Relaxed structures from a DFT study of the step BH3(g) → BH2* + H* (at two bonded surface atoms (bare Si and bare Si)) on otherwise H-covered Si(110)

They can include metastable forms, forms that only their symmetry keeps from distorting, and reference structures, such as a clean host or a free molecule. Many lattices were held, and may come from another functional. Learned potentials proposed many of the starting structures, and made any amorphous part.

A slab (1 B, 25 H and 60 Si atoms), relaxed in r2SCAN+rVV10 with the first 24 atoms held:
86
Lattice="11.5311 0 0 0 10.8716 0 0 0 22" pbc="T T F"
H 0 0.499 4.75
H 3.844 0.499 4.75
H 7.687 0.499 4.75
H 1.922 3.578 4.75
H 5.766 3.578 4.75
H 9.609 3.578 4.75
H 0 5.934 4.75
H 3.844 5.934 4.75
H 7.687 5.934 4.75
H 1.922 9.014 4.75
H 5.766 9.014 4.75
H 9.609 9.014 4.75
Si 0 1.359 5.967
Si 3.844 1.359 5.967
Si 7.687 1.359 5.967
Si 1.922 2.718 5.967
Si 5.766 2.718 5.967
Si 9.609 2.718 5.967
Si 0 6.795 5.967
Si 3.844 6.795 5.967
Si 7.687 6.795 5.967
Si 1.922 8.154 5.967
Si 5.766 8.154 5.967
Si 9.609 8.154 5.967
Si 3.844 -0.001 7.878
Si 7.686 -0.001 7.877
Si 1.923 4.077 7.877
Si 5.766 4.076 7.882
Si 9.609 4.08 7.877
Si 0.002 5.433 7.876
Si 3.844 5.433 7.878
Si 7.686 5.433 7.877
Si 1.922 9.514 7.877
Si 5.765 9.513 7.878
Si 9.608 9.513 7.878
Si -0.001 10.87 7.877
Si 3.846 1.365 9.792
Si 7.687 1.362 9.791
Si 11.528 1.364 9.79
Si 1.921 2.719 9.796
Si 5.765 2.724 9.807
Si 9.607 2.721 9.793
Si 0.003 6.79 9.793
Si 3.842 6.791 9.796
Si 7.685 6.79 9.795
Si 5.764 8.148 9.792
Si 9.612 8.142 9.789
Si 1.923 8.153 9.793
Si 3.851 0.001 11.704
Si 11.527 0.001 11.703
Si 1.918 4.077 11.715
Si 5.749 4.084 11.732
Si 9.604 4.074 11.716
Si 3.832 5.445 11.726
Si 7.68 5.432 11.717
Si 11.526 5.433 11.714
Si 1.919 9.526 11.702
Si 5.771 9.511 11.705
Si 9.616 9.498 11.703
Si 7.7 10.854 11.692
Si 7.699 1.33 13.6
Si 0.004 1.361 13.615
Si 3.852 1.364 13.622
Si 1.924 2.705 13.62
Si 5.818 2.711 13.638
Si 9.607 2.692 13.616
Si -0.001 6.807 13.618
Si 3.827 6.836 13.619
Si 7.678 6.804 13.622
Si 9.604 8.14 13.62
Si 1.906 8.17 13.61
Si 5.762 8.155 13.619
H 0.004 0.486 14.826
H 3.838 0.474 14.823
H 7.691 0.469 14.822
H 1.904 3.579 14.831
H 9.59 3.557 14.834
H 0.013 5.94 14.835
H 7.671 5.929 14.836
H 3.802 5.994 14.847
H 1.899 9.041 14.824
H 5.769 9.031 14.829
H 9.606 9.019 14.828
B 5.278 3.239 15.451
H 4.487 4.099 15.679
H 5.649 2.537 16.345

A slab (1 B, 25 H and 60 Si atoms), relaxed in rev-vdW-DF2 with the first 24 atoms held:
86
Lattice="11.5311 0 0 0 10.8716 0 0 0 22" pbc="T T F"
H 0 0.499 4.75
H 3.844 0.499 4.75
H 7.687 0.499 4.75
H 1.922 3.578 4.75
H 5.766 3.578 4.75
H 9.609 3.578 4.75
H 0 5.934 4.75
H 3.844 5.934 4.75
H 7.687 5.934 4.75
H 1.922 9.014 4.75
H 5.766 9.014 4.75
H 9.609 9.014 4.75
Si 0 1.359 5.967
Si 3.844 1.359 5.967
Si 7.687 1.359 5.967
Si 1.922 2.718 5.967
Si 5.766 2.718 5.967
Si 9.609 2.718 5.967
Si 0 6.795 5.967
Si 3.844 6.795 5.967
Si 7.687 6.795 5.967
Si 1.922 8.154 5.967
Si 5.766 8.154 5.967
Si 9.609 8.154 5.967
Si -0.001 0.002 7.891
Si 3.844 0.003 7.893
Si 7.686 0.003 7.891
Si 1.923 4.073 7.891
Si 5.766 4.073 7.895
Si 9.609 4.077 7.89
Si 0.003 5.436 7.89
Si 3.844 5.436 7.892
Si 7.686 5.437 7.89
Si 1.921 9.511 7.891
Si 5.765 9.51 7.892
Si 9.608 9.51 7.892
Si 3.846 1.363 9.819
Si 7.687 1.36 9.818
Si 11.528 1.362 9.817
Si 1.921 2.722 9.823
Si 5.765 2.727 9.834
Si 9.608 2.724 9.819
Si 0.003 6.787 9.82
Si 3.842 6.789 9.823
Si 7.685 6.787 9.822
Si 9.612 8.144 9.815
Si 1.923 8.156 9.82
Si 5.763 8.151 9.818
Si 3.853 0.006 11.744
Si 11.527 0.006 11.742
Si 1.92 9.524 11.741
Si 5.772 9.508 11.743
Si 9.617 9.493 11.743
Si 7.702 10.857 11.729
Si 1.917 4.073 11.756
Si 5.747 4.081 11.772
Si 9.603 4.069 11.756
Si 3.83 5.45 11.767
Si 7.68 5.436 11.756
Si 11.525 5.437 11.755
Si 7.699 1.322 13.656
Si 0.006 1.356 13.672
Si 3.855 1.361 13.681
Si 1.925 2.709 13.679
Si 5.824 2.719 13.697
Si 9.607 2.694 13.673
Si 0 6.804 13.676
Si 3.826 6.836 13.676
Si 7.677 6.798 13.679
Si 9.603 8.144 13.678
Si 1.905 8.178 13.668
Si 5.763 8.161 13.675
H 3.838 0.447 14.879
H 7.69 0.442 14.879
H 0.004 0.459 14.883
H 1.9 3.603 14.89
H 9.588 3.58 14.893
H 0.016 5.916 14.894
H 7.669 5.902 14.894
H 3.8 5.976 14.907
H 9.603 9.044 14.887
H 1.897 9.07 14.883
H 5.771 9.059 14.886
B 5.279 3.245 15.515
H 4.481 4.109 15.741
H 5.654 2.535 16.411

A slab (1 B, 25 H and 60 Si atoms), relaxed in PBEsol with the first 24 atoms held:
86
Lattice="11.5311 0 0 0 10.8716 0 0 0 22" pbc="T T F"
H 0 0.499 4.75
H 3.844 0.499 4.75
H 7.687 0.499 4.75
H 1.922 3.578 4.75
H 5.766 3.578 4.75
H 9.609 3.578 4.75
H 0 5.934 4.75
H 3.844 5.934 4.75
H 7.687 5.934 4.75
H 1.922 9.014 4.75
H 5.766 9.014 4.75
H 9.609 9.014 4.75
Si 0 1.359 5.967
Si 3.844 1.359 5.967
Si 7.687 1.359 5.967
Si 1.922 2.718 5.967
Si 5.766 2.718 5.967
Si 9.609 2.718 5.967
Si 0 6.795 5.967
Si 3.844 6.795 5.967
Si 7.687 6.795 5.967
Si 1.922 8.154 5.967
Si 5.766 8.154 5.967
Si 9.609 8.154 5.967
Si 3.845 -0.001 7.881
Si 1.924 4.077 7.878
Si 5.767 4.079 7.875
Si 9.612 4.082 7.878
Si 0.007 5.436 7.879
Si 3.844 5.435 7.88
Si 7.686 5.436 7.878
Si 1.924 9.512 7.881
Si 5.765 9.511 7.881
Si 9.61 9.511 7.879
Si 0.001 10.869 7.877
Si 7.687 10.869 7.877
Si 0.001 1.361 9.79
Si 3.849 1.37 9.793
Si 7.691 1.361 9.791
Si 1.923 2.72 9.796
Si 5.77 2.723 9.791
Si 9.611 2.72 9.793
Si 0.012 6.792 9.8
Si 3.843 6.787 9.804
Si 7.681 6.791 9.798
Si 9.614 8.133 9.784
Si 1.933 8.162 9.807
Si 5.758 8.154 9.801
Si 3.867 0.049 11.735
Si 1.915 4.067 11.724
Si 5.746 4.077 11.713
Si 9.603 4.072 11.716
Si 3.828 5.44 11.738
Si 7.68 5.43 11.717
Si 11.528 5.431 11.72
Si 1.944 9.541 11.721
Si 5.766 9.522 11.717
Si 9.622 9.484 11.695
Si 7.709 10.842 11.684
Si 11.528 10.859 11.695
Si 7.709 1.302 13.601
Si 11.511 1.338 13.605
Si 1.879 2.697 13.634
Si 5.882 2.735 13.629
Si 9.6 2.687 13.613
Si 0.007 6.808 13.622
Si 3.839 6.828 13.636
Si 7.682 6.801 13.624
Si 9.609 8.136 13.618
Si 1.919 8.167 13.622
Si 5.769 8.155 13.625
Si 3.828 1.388 13.699
H 3.77 0.362 14.801
H 7.693 0.449 14.843
H 11.507 0.457 14.83
H 1.777 3.596 14.837
H 9.586 3.553 14.848
H 7.678 5.92 14.849
H 5.779 9.036 14.85
H 9.606 9.032 14.832
H 0.021 5.934 14.851
H 3.832 5.964 14.869
H 1.906 9.04 14.853
B 4.9 2.982 15.263
H 4.053 3.831 15.367
H 5.134 2.221 16.17
